Relaxed structures from a DFT study of As on Si's site next to interstitial N in Si (Fd-3m)

They can include metastable forms, forms that only their symmetry keeps from distorting, and reference structures, such as a clean host or a free molecule. Many lattices were held, and may come from another functional. Learned potentials proposed many of the starting structures, and made any amorphous part.

A supercell with the defect (1 As, 1 N and 215 Si atoms, charge +1, net moment 1 μB), relaxed in HSE06:
217
Lattice="16.3327 0 0 0 0 16.3327 0 -16.3327 0" pbc="T T T"
Si 0.688 -15.644 0.689
Si 6.157 -15.646 0.688
Si 11.556 -15.648 0.685
Si 3.42 -12.909 0.691
Si 8.847 -12.927 0.673
Si 14.289 -12.916 0.685
Si 0.686 -10.177 0.681
Si 6.126 -10.205 0.682
Si 11.568 -10.21 0.675
Si 3.402 -7.482 0.673
Si 8.842 -7.489 0.68
Si 14.285 -7.517 0.69
Si 0.684 -4.776 0.688
Si 6.12 -4.764 0.673
Si 11.549 -4.781 0.69
Si 3.412 -2.044 0.688
Si 8.814 -2.047 0.68
Si 14.285 -2.048 0.688
Si 4.788 -14.28 2.034
Si 10.2 -14.288 2.042
Si 15.656 -14.276 2.034
Si 7.489 -11.568 2.039
Si 12.928 -11.562 2.045
Si 2.053 -11.538 2.032
Si 10.206 -8.851 2.039
Si 4.762 -8.841 2.039
Si 2.045 -6.131 2.046
Si 7.478 -6.126 2.038
Si 12.918 -6.148 2.036
Si 4.768 -3.406 2.045
Si 10.173 -3.416 2.028
Si 15.65 -3.412 2.037
Si 2.049 -0.678 2.04
Si 12.919 -0.681 2.032
Si 15.653 -8.848 2.053
Si 7.487 -0.682 2.054
Si 3.426 -15.645 3.379
Si 8.839 -15.645 3.404
Si 14.288 -15.648 3.377
Si 0.689 -12.902 3.375
Si 6.135 -12.923 3.41
Si 11.557 -12.923 3.397
Si 3.407 -10.193 3.411
Si 8.846 -10.209 3.403
Si 14.29 -10.202 3.404
Si 0.682 -7.492 3.405
Si 6.121 -7.484 3.404
Si 11.564 -7.499 3.411
Si 3.408 -4.771 3.4
Si 8.83 -4.769 3.411
Si 14.289 -4.786 3.38
Si 0.684 -2.05 3.389
Si 6.127 -2.043 3.404
Si 11.541 -2.048 3.365
Si 2.075 -14.254 4.705
Si 12.943 -14.28 4.738
Si 15.666 -11.551 4.745
Si 2.045 -3.405 4.75
Si 12.881 -3.435 4.703
Si 4.775 -0.672 4.75
Si 10.183 -0.706 4.74
Si 15.661 -0.662 4.729
Si 7.489 -14.288 4.776
Si 4.773 -11.557 4.767
Si 10.207 -11.567 4.768
Si 12.929 -8.853 4.776
Si 2.045 -8.838 4.777
Si 7.484 -8.846 4.762
Si 4.762 -6.125 4.77
Si 10.194 -6.136 4.763
Si 15.644 -6.139 4.75
Si 7.472 -3.409 4.775
Si 0.724 -15.614 6.041
Si 11.514 -15.618 6.05
Si 14.29 -2.101 6.007
Si 6.121 -15.648 6.13
Si 3.409 -12.921 6.118
Si 8.856 -12.929 6.133
Si 14.289 -12.899 6.087
Si 0.684 -10.206 6.131
Si 6.131 -10.202 6.131
Si 11.567 -10.216 6.137
Si 3.401 -7.473 6.139
Si 8.839 -7.492 6.131
Si 14.29 -7.487 6.13
Si 0.685 -4.784 6.086
Si 6.109 -4.764 6.142
Si 11.562 -4.779 6.119
Si 3.422 -2.046 6.092
Si 8.835 -2.044 6.133
Si 15.697 -14.248 7.379
Si 15.615 -3.446 7.407
As 12.898 -0.711 7.402
Si 2.086 -0.632 7.395
Si 4.759 -14.283 7.488
Si 10.218 -14.296 7.504
Si 2.045 -11.573 7.489
Si 7.492 -11.569 7.492
Si 12.941 -11.58 7.491
Si 10.205 -8.851 7.491
Si 4.764 -8.841 7.491
Si 15.654 -8.845 7.492
Si 2.034 -6.104 7.495
Si 7.48 -6.126 7.49
Si 12.924 -6.126 7.489
Si 4.74 -3.398 7.497
Si 10.202 -3.417 7.475
Si 7.474 -0.682 7.491
Si 0.509 -1.859 8.59
Si 14.497 -15.778 8.665
Si 8.841 -15.657 8.848
Si 3.398 -15.65 8.845
Si 0.678 -12.94 8.847
Si 6.124 -12.926 8.848
Si 3.404 -10.207 8.85
Si 0.679 -7.477 8.85
Si 14.293 -4.765 8.842
Si 11.667 -13.02 8.858
Si 8.871 -10.232 8.855
Si 14.295 -10.211 8.851
Si 6.106 -7.467 8.856
Si 11.565 -7.489 8.851
Si 8.842 -4.768 8.857
Si 3.305 -4.67 8.87
Si 11.543 -2.076 8.878
Si 6.11 -2.04 8.852
N 15.624 -0.678 9.158
Si 13.086 -14.457 10.184
Si 2.034 -14.301 10.215
Si 7.484 -14.289 10.209
Si 4.763 -11.568 10.212
Si 10.26 -11.621 10.2
Si 15.658 -11.576 10.207
Si 12.93 -8.85 10.208
Si 2.041 -8.843 10.207
Si 7.489 -8.849 10.204
Si 4.714 -6.077 10.195
Si 10.208 -6.126 10.213
Si 15.649 -6.119 10.211
Si 7.475 -3.403 10.207
Si 12.961 -3.398 10.224
Si 1.838 -3.201 10.172
Si 4.752 -0.675 10.211
Si 10.207 -0.672 10.216
Si 15.888 -0.916 10.857
Si 11.606 -15.68 11.57
Si 6.12 -15.65 11.567
Si 14.322 -12.969 11.559
Si 3.399 -12.933 11.572
Si 8.86 -12.937 11.564
Si 0.683 -10.208 11.567
Si 6.126 -10.204 11.568
Si 11.577 -10.222 11.565
Si 3.393 -7.467 11.563
Si 8.842 -7.488 11.57
Si 14.287 -7.485 11.567
Si 6.103 -4.756 11.564
Si 11.57 -4.759 11.573
Si 0.64 -4.708 11.559
Si 8.844 -2.05 11.567
Si 3.344 -2.001 11.558
Si 0.784 -15.551 11.78
Si 14.197 -2.139 11.792
Si 4.767 -14.289 12.936
Si 10.23 -14.298 12.915
Si 2.043 -11.564 12.933
Si 7.496 -11.567 12.922
Si 12.939 -11.596 12.909
Si 10.206 -8.857 12.922
Si 4.761 -8.833 12.921
Si 15.652 -8.845 12.922
Si 2.027 -6.088 12.902
Si 7.471 -6.123 12.921
Si 12.929 -6.13 12.936
Si 4.724 -3.387 12.9
Si 10.203 -3.404 12.936
Si 7.484 -0.679 12.922
Si 15.65 -14.237 13.025
Si 15.636 -3.471 13.047
Si 2.105 -0.663 13.042
Si 12.874 -0.679 13.03
Si 8.857 -15.656 14.277
Si 14.288 -15.647 14.333
Si 0.696 -12.887 14.346
Si 6.133 -12.925 14.284
Si 11.574 -12.933 14.287
Si 3.407 -10.199 14.284
Si 8.848 -10.208 14.29
Si 14.295 -10.22 14.274
Si 0.678 -7.47 14.271
Si 6.121 -7.483 14.29
Si 11.562 -7.495 14.284
Si 3.395 -4.756 14.282
Si 8.836 -4.77 14.284
Si 11.526 -2.058 14.349
Si 0.681 -2.043 14.328
Si 6.106 -2.04 14.269
Si 3.457 -15.632 14.364
Si 14.27 -4.821 14.366
Si 7.499 -14.289 15.637
Si 4.772 -11.559 15.644
Si 10.21 -11.571 15.647
Si 12.929 -8.861 15.637
Si 2.043 -8.83 15.634
Si 7.483 -8.847 15.649
Si 4.758 -6.12 15.644
Si 10.199 -6.133 15.644
Si 7.466 -3.404 15.632
Si 2.057 -14.273 15.68
Si 12.922 -14.281 15.669
Si 15.652 -11.538 15.678
Si 15.654 -6.163 15.687
Si 2.047 -3.409 15.668
Si 12.913 -3.418 15.682
Si 4.8 -0.683 15.686
Si 10.177 -0.68 15.679
Si 15.653 -0.68 15.679
